Relaxed structures: Fm-3m Al(111) on Im-3m Cs(111)

9 cells of Al(111) on 1 of Cs(111), with [01-1] along [10-1]; the film is strained by +3.2% and +3.2% in the plane and −2.4% along its normal. The learned potential PET-MAD placed the film on the substrate, for up to three pairs of terminations. DFT then relaxed up to 6 Å on each side of the interface, with the rest of the substrate held and the rest of the film rigid, and the same atoms of each slab alone.

The interface (Al54Cs7), relaxed in r2SCAN+rVV10:
61
Lattice="8.7124 0 0 -4.3562 7.5451 0 0 0 38.4" pbc="T T F"
Cs 0.01 0.015 6.981
Cs 4.358 2.516 8.639
Cs 0.008 5.034 10.301
Cs 0 0 12.211
Cs -0.731 5.192 16.548
Cs 3.543 2.66 16.652
Cs 7.938 0.16 16.759
Al 1.874 0.186 19.83
Al 4.784 0.197 19.843
Al 0.434 2.709 19.834
Al 1.873 5.202 19.826
Al 4.781 5.224 19.84
Al 6.225 2.691 19.852
Al 7.663 0.189 20.123
Al 3.329 2.703 20.095
Al -1.044 5.215 20.057
Al 3.311 0.994 22.22
Al 0.445 1.052 22.227
Al 6.18 1.052 22.228
Al -1.043 3.515 22.214
Al 1.83 3.565 22.213
Al 4.798 3.567 22.224
Al 3.312 6.019 22.228
Al -2.519 6.077 22.208
Al 0.435 6.078 22.212
Al -1.036 1.868 24.484
Al 1.868 1.868 24.484
Al 4.772 1.868 24.484
Al -2.488 4.383 24.484
Al 0.416 4.383 24.484
Al 3.32 4.383 24.484
Al -3.94 6.898 24.484
Al -1.036 6.898 24.484
Al 1.868 6.898 24.484
Al 1.868 0.191 26.726
Al 4.772 0.191 26.726
Al 7.676 0.191 26.726
Al 0.416 2.706 26.726
Al 3.32 2.706 26.726
Al 6.224 2.706 26.726
Al -1.036 5.221 26.726
Al 1.868 5.221 26.726
Al 4.772 5.221 26.726
Al 0.419 1.029 28.962
Al 3.323 1.029 28.962
Al 6.227 1.029 28.962
Al -1.033 3.544 28.962
Al 1.871 3.544 28.962
Al 4.775 3.544 28.962
Al -2.485 6.059 28.962
Al 0.419 6.059 28.962
Al 3.323 6.059 28.962
Al -1.032 1.862 31.234
Al 1.872 1.862 31.234
Al 4.776 1.862 31.234
Al -2.485 4.377 31.234
Al 0.42 4.377 31.234
Al 3.324 4.377 31.234
Al -3.937 6.892 31.234
Al -1.032 6.892 31.234
Al 1.872 6.892 31.234

The strained slab of Fm-3m Al(111) alone (Al54), relaxed in r2SCAN+rVV10:
54
Lattice="8.7124 0 0 -4.3562 7.5451 0 0 0 25.6" pbc="T T F"
Al 1.796 0.21 7.171
Al 4.7 0.21 7.171
Al 7.604 0.21 7.171
Al 0.344 2.725 7.171
Al 3.248 2.725 7.171
Al 6.152 2.725 7.171
Al -1.109 5.24 7.171
Al 1.795 5.24 7.171
Al 4.7 5.24 7.171
Al 0.348 1.053 9.443
Al 3.252 1.053 9.443
Al 6.156 1.053 9.443
Al -1.104 3.568 9.443
Al 1.8 3.568 9.443
Al 4.704 3.568 9.443
Al -2.556 6.083 9.443
Al 0.348 6.083 9.443
Al 3.252 6.083 9.443
Al 1.799 1.893 11.679
Al 4.703 1.893 11.679
Al 7.607 1.893 11.679
Al 0.347 4.409 11.679
Al 3.251 4.409 11.679
Al 6.155 4.409 11.679
Al -1.105 6.923 11.679
Al 1.799 6.923 11.679
Al 4.703 6.923 11.679
Al 1.799 0.217 13.921
Al 4.703 0.217 13.921
Al 7.607 0.217 13.921
Al 0.347 2.732 13.921
Al 3.251 2.732 13.921
Al 6.155 2.732 13.921
Al -1.105 5.247 13.921
Al 1.799 5.247 13.921
Al 4.703 5.247 13.921
Al 0.349 1.055 16.157
Al 3.253 1.055 16.157
Al 6.158 1.055 16.157
Al -1.103 3.57 16.157
Al 1.802 3.57 16.157
Al 4.706 3.57 16.157
Al -2.555 6.085 16.157
Al 0.349 6.085 16.157
Al 3.254 6.085 16.157
Al 1.802 1.888 18.429
Al 4.707 1.888 18.429
Al 7.611 1.888 18.429
Al 0.35 4.403 18.429
Al 3.254 4.403 18.429
Al 6.158 4.403 18.429
Al -1.102 6.918 18.429
Al 1.802 6.918 18.429
Al 4.707 6.918 18.429
